Relaxed surfaces of NiPt3 (Pm-3m)

Miller indices refer to the conventional cell with roughly a = 3.9 Å. A slab's termination, or an adsorbate's site, needn't be the most stable one. Unless it was free, the lattice is the bulk crystal's, which may come from another functional.

A (111) slab with Pt8 beyond the crystal's formula (3 Ni and 17 Pt atoms, net moment 2.2 μB), relaxed in r2SCAN:
20
Lattice="5.4458 0 0 -2.7229 4.7162 0 0 0 23.113" pbc="T T F"
Pt 0 0 6.997
Pt -1.35 2.365 7.089
Pt 1.35 2.365 7.089
Pt 0 4.703 7.089
Ni 0 3.144 9.251
Pt 1.37 0.791 9.372
Pt 4.076 0.791 9.372
Pt 2.723 3.135 9.372
Pt 0 1.572 11.556
Ni 2.723 1.572 11.556
Pt -1.361 3.93 11.556
Pt 1.361 3.93 11.556
Pt 2.723 0.009 13.741
Pt 1.37 2.353 13.741
Pt 4.076 2.353 13.741
Ni 0 0 13.862
Pt 1.35 0.78 16.023
Pt 4.095 0.78 16.023
Pt 2.723 3.157 16.023
Pt 0 3.144 16.116

A (111) slab with Pt8 beyond the crystal's formula (8 Ni and 32 Pt atoms, net moment 0.3 μB), relaxed in r2SCAN:
40
Lattice="5.4458 0 0 0 9.4324 0 0 0 23.113" pbc="T T F"
Pt 2.723 4.711 7.015
Pt 1.347 2.334 7.097
Pt 4.099 2.334 7.097
Pt 0 4.693 7.096
Pt 1.371 7.096 7.099
Pt 4.075 7.096 7.099
Ni 0 9.426 7.13
Pt 2.723 9.41 7.112
Ni 0 3.142 9.248
Ni 2.723 7.861 9.269
Pt 1.366 0.787 9.363
Pt 4.08 0.787 9.363
Pt 2.723 3.126 9.383
Pt 1.353 5.507 9.379
Pt 4.093 5.507 9.379
Pt 0 7.862 9.351
Pt 0 1.575 11.544
Ni 0 6.297 11.536
Ni 2.723 1.564 11.577
Pt 1.361 3.93 11.556
Pt 4.084 3.93 11.556
Pt 2.723 6.285 11.569
Pt 1.361 8.646 11.556
Pt 4.084 8.646 11.556
Pt 1.37 2.353 13.734
Pt 4.076 2.353 13.734
Pt 0 4.734 13.73
Pt 1.357 7.073 13.75
Pt 4.089 7.073 13.75
Ni 0 9.431 13.844
Pt 2.723 9.431 13.762
Ni 2.723 4.718 13.865
Pt 1.352 0.764 16.014
Pt 4.093 0.764 16.014
Pt 2.723 3.168 16.017
Pt 1.376 5.526 16.016
Pt 4.07 5.526 16.016
Pt 0 7.883 16.001
Ni 2.723 7.867 15.983
Pt 0 3.149 16.098

A (111) slab (5 Ni and 15 Pt atoms, net moment 1.8 μB), relaxed in r2SCAN:
20
Lattice="5.4458 0 0 -2.7229 4.7162 0 0 0 23.113" pbc="T T F"
Ni 0 0 7.149
Pt -1.347 2.366 7.118
Pt 1.347 2.366 7.118
Pt 0 4.699 7.118
Ni 0 3.144 9.27
Pt 1.366 0.789 9.366
Pt 4.079 0.789 9.366
Pt 2.723 3.138 9.366
Pt 0 1.572 11.556
Ni 2.723 1.572 11.556
Pt -1.361 3.93 11.556
Pt 1.361 3.93 11.556
Pt 2.723 0.006 13.747
Pt 1.366 2.355 13.747
Pt 4.079 2.355 13.747
Ni 0 0 13.843
Pt 1.347 0.778 15.995
Pt 4.099 0.778 15.995
Ni 0 3.144 15.964
Pt 2.723 3.161 15.995
